Relaxed point defects in CaYPd6 (Fm-3m)

Each is one defect in a periodic cell, named by the atoms that it adds and removes. Nearby atoms may have rearranged, and its site needn't be the most stable one. Unless it was free, the lattice is the bulk crystal's, which may come from another functional.

One interstitial B atom (BCa8Pd48Y8), relaxed in r2SCAN with the lattice free:
65
Lattice="-8.1996 0 8.1996 0 -8.1996 8.1996 16.3992 16.3992 -16.3992" pbc="T T T"
Pd 14.339 16.379 -14.336
Pd 14.339 14.343 -12.299
Pd 14.339 12.284 -10.242
Pd 12.282 14.343 -10.243
Pd 10.246 16.379 -10.243
Pd 10.233 10.236 -8.186
Pd 14.339 10.237 -8.195
Y 8.215 12.312 -8.167
Ca 12.291 12.285 -8.194
Pd 10.24 14.336 -8.192
Pd 10.24 8.184 -6.143
Pd 8.197 10.236 -6.149
Pd 12.282 10.236 -6.136
Pd 10.24 12.287 -6.143
Pd 8.19 14.336 -6.143
Pd 6.14 6.13 -4.1
Pd 10.24 6.137 -4.096
Ca 4.091 8.188 -4.092
Y 8.19 8.186 -4.093
Ca 12.274 8.171 -4.108
Pd 6.14 10.237 -4.09
Pd 10.246 10.236 -4.1
Ca 8.188 12.285 -4.092
Pd 2.047 4.094 -2.043
Pd 10.233 4.094 -2.043
Pd 6.14 4.159 -2.043
Pd 4.083 6.13 -2.043
Pd 8.197 6.13 -2.043
Pd 6.14 8.189 -2.043
Pd 4.093 10.237 -2.043
Pd 8.187 10.237 -2.043
Pd 2.047 2.037 0.014
Ca 4.074 4.102 0.022
Pd 2.04 6.137 0.01
Pd 6.14 6.13 0.014
Ca 0.005 8.171 0.022
Y 4.09 8.186 0.007
Ca 8.188 8.188 0.006
Pd 6.14 2.037 0.079
Pd 2.04 -0.014 2.057
Pd 6.14 -0.02 2.05
Pd -0.003 2.037 2.064
Pd 4.083 2.037 2.05
Pd -2.06 4.094 2.064
Pd 2.04 4.09 2.057
Pd 6.14 4.094 2.05
Pd -0.007 6.137 2.057
Pd 4.087 6.137 2.057
Pd -2.06 2.037 4.035
Pd 2.04 -2.063 4.106
Y 0.016 -0.039 4.081
Pd 2.033 2.037 4.1
Ca 0.005 4.102 4.091
Y 4.09 4.087 4.107
Pd -0.003 -2.056 6.157
Pd -2.06 -0.085 6.157
Pd 2.033 -0.02 6.157
Pd -4.182 2.037 6.157
B -2.06 2.037 6.157
Pd 0.062 2.037 6.157
Y -0.01 -4.113 8.207
Pd -2.06 -2.056 8.214
Y -4.135 -0.039 8.232
Pd -4.111 -2.063 10.257
Y -4.135 -4.087 12.281
